Relaxed structures: I41/amd WB(001) on P-6m2 LiPd(10-10)

6 cells of WB(001) on 5 of LiPd(10-10), with [2-10] along [2-423]; the film is strained by −1.2% and −1.5% in the plane and +1.3% along its normal. The learned potential PET-MAD placed the film on the substrate, for up to three pairs of terminations. DFT then relaxed up to 6 Å on each side of the interface, with the rest of the substrate held and the rest of the film rigid, and the same atoms of each slab alone.

The interface (36 B, 25 Li, 25 Pd and 36 W atoms), relaxed in r2SCAN+rVV10:
122
Lattice="-5.5204 4.1274 0 -2.7602 -8.2549 0 0 0 38.4" pbc="T T F"
Li -5.528 -4.13 7.428
Li -2.768 -4.13 7.428
Li -5.528 -0.003 7.428
Li -2.768 -0.003 7.428
Li -0.007 -0.003 7.428
Pd -4.147 -6.194 8.384
Pd -6.907 -2.067 8.384
Pd -4.147 -2.067 8.384
Pd -1.387 -2.067 8.384
Pd -4.147 2.061 8.384
Li -6.896 -4.128 9.905
Li -4.136 -4.128 9.905
Li -6.896 -0.001 9.905
Li -4.136 -0.001 9.905
Li -1.376 -0.001 9.905
Pd -2.761 -6.192 10.744
Pd -5.521 -2.065 10.744
Pd -2.761 -2.065 10.744
Pd -5.521 2.063 10.744
Pd -2.761 2.063 10.744
Li -5.52 -4.127 12.316
Li -2.76 -4.127 12.316
Li -5.52 0 12.316
Li -2.76 0 12.316
Li 0 0 12.316
Pd -4.145 -6.183 13.103
Pd -6.895 -2.055 13.114
Pd -4.14 -2.061 13.108
Pd -1.385 -2.068 13.115
Pd -4.136 2.06 13.103
Li -6.847 -4.113 14.75
Li -4.129 -4.114 14.801
Li -1.379 -4.118 14.844
Li -4.151 0.005 14.8
Li -1.432 0.003 14.75
Pd -2.763 -6.174 15.424
Pd -5.516 2.071 15.426
Pd -5.519 -6.18 15.457
Pd -5.499 -2.067 15.471
Pd -2.781 -2.039 15.472
Li -2.757 -8.232 16.932
Li -2.743 -4.153 17.407
Li -5.318 -4.126 17.439
Li -5.54 0.077 17.405
Li -2.961 0.05 17.433
Pd -4.139 -6.46 17.777
Pd -6.917 -2.117 17.757
Pd -1.363 -1.955 17.759
Pd -4.136 2.381 17.774
Pd -4.141 -2.036 17.887
B -6.23 -4.794 19.616
B -3.465 -3.388 19.616
B -4.825 -0.677 19.616
B -2.062 0.729 19.616
B -2.116 -6.141 19.666
B -6.176 2.076 19.671
W -2.765 -8.223 20.133
W -1.385 -4.096 20.146
W -4.161 -5.426 20.194
W -5.552 -2.733 20.169
W -2.739 -1.331 20.17
W -4.131 1.362 20.194
W -2.075 -6.163 21.976
W -6.221 -4.787 21.979
W -3.459 -3.394 21.982
W -0.695 -2.028 21.978
W -4.832 -0.67 21.982
W -2.07 0.723 21.979
B -2.765 -8.223 22.671
B -4.146 -5.463 22.676
B -1.385 -4.096 22.661
B -5.528 -2.724 22.678
B -2.763 -1.339 22.678
B -4.145 1.399 22.677
B -3.453 -6.847 23.727
B -4.834 -4.093 23.728
B -2.073 -2.718 23.72
B -6.219 -1.346 23.719
B -3.457 0.03 23.728
B -4.838 2.783 23.728
W -5.525 -6.159 24.438
W -2.763 -4.784 24.439
W -6.906 -3.407 24.44
W -4.146 -2.032 24.446
W -1.384 -0.657 24.44
W -5.528 0.72 24.439
W -3.456 -6.847 26.232
W -4.836 -4.096 26.232
W -2.076 -2.72 26.232
W -6.216 -1.344 26.232
W -3.456 0.032 26.232
W -4.836 2.783 26.232
B -5.526 -6.159 26.942
B -2.766 -4.783 26.942
B -6.906 -3.407 26.942
B -4.146 -2.031 26.942
B -1.386 -0.656 26.942
B -5.526 0.72 26.942
B -2.767 -8.223 28.025
B -4.147 -5.471 28.025
B -1.387 -4.096 28.025
B -5.527 -2.72 28.025
B -2.767 -1.344 28.025
B -4.147 1.408 28.025
W -2.076 -6.161 28.675
W -6.216 -4.785 28.675
W -3.456 -3.409 28.675
W -0.696 -2.033 28.675
W -4.836 -0.657 28.675
W -2.076 0.718 28.675
W -2.763 -8.221 30.513
W -4.143 -5.47 30.513
W -1.383 -4.094 30.513
W -5.523 -2.718 30.513
W -2.763 -1.342 30.513
W -4.143 1.409 30.513
B -2.075 -6.158 31.006
B -6.215 -4.783 31.006
B -3.455 -3.407 31.006
B -0.695 -2.031 31.006
B -4.835 -0.655 31.006
B -2.075 0.721 31.006

The strained slab of I41/amd WB(001) alone (36 B and 36 W atoms), relaxed in r2SCAN+rVV10:
72
Lattice="-5.5204 4.1274 0 -2.7602 -8.2549 0 0 0 25.6" pbc="T T F"
B -2.075 -6.156 7.134
B -6.216 -4.78 7.134
B -3.455 -3.404 7.134
B -0.695 -2.028 7.134
B -4.836 -0.652 7.134
B -2.075 0.723 7.134
W -2.765 -8.219 7.609
W -4.146 -5.468 7.609
W -1.385 -4.092 7.609
W -5.526 -2.716 7.609
W -2.765 -1.34 7.609
W -4.146 1.411 7.609
W -2.075 -6.156 9.439
W -6.216 -4.78 9.439
W -3.455 -3.404 9.439
W -0.695 -2.028 9.439
W -4.836 -0.652 9.439
W -2.075 0.723 9.439
B -2.765 -8.219 10.13
B -4.146 -5.468 10.13
B -1.385 -4.092 10.13
B -5.526 -2.716 10.13
B -2.765 -1.34 10.13
B -4.146 1.411 10.13
B -3.455 -6.844 11.189
B -4.836 -4.092 11.188
B -2.075 -2.716 11.188
B -6.216 -1.34 11.188
B -3.455 0.035 11.188
B -4.836 2.787 11.188
W -5.526 -6.156 11.895
W -2.765 -4.78 11.895
W -6.906 -3.404 11.895
W -4.145 -2.028 11.895
W -1.385 -0.652 11.895
W -5.525 0.723 11.895
W -3.456 -6.844 13.694
W -4.836 -4.092 13.694
W -2.076 -2.716 13.694
W -6.216 -1.341 13.694
W -3.456 0.035 13.694
W -4.836 2.787 13.694
B -5.526 -6.155 14.403
B -2.765 -4.78 14.403
B -6.906 -3.404 14.403
B -4.145 -2.028 14.403
B -1.385 -0.652 14.403
B -5.526 0.724 14.403
B -2.766 -8.22 15.486
B -4.146 -5.468 15.486
B -1.386 -4.092 15.486
B -5.527 -2.716 15.486
B -2.766 -1.34 15.486
B -4.146 1.411 15.486
W -2.075 -6.157 16.136
W -6.216 -4.781 16.136
W -3.455 -3.406 16.136
W -0.695 -2.03 16.136
W -4.836 -0.654 16.136
W -2.075 0.722 16.136
W -2.763 -8.218 17.974
W -4.143 -5.466 17.974
W -1.383 -4.091 17.974
W -5.523 -2.715 17.974
W -2.763 -1.339 17.974
W -4.143 1.413 17.974
B -2.074 -6.155 18.467
B -6.215 -4.779 18.467
B -3.454 -3.403 18.467
B -0.694 -2.027 18.467
B -4.835 -0.652 18.467
B -2.074 0.724 18.467
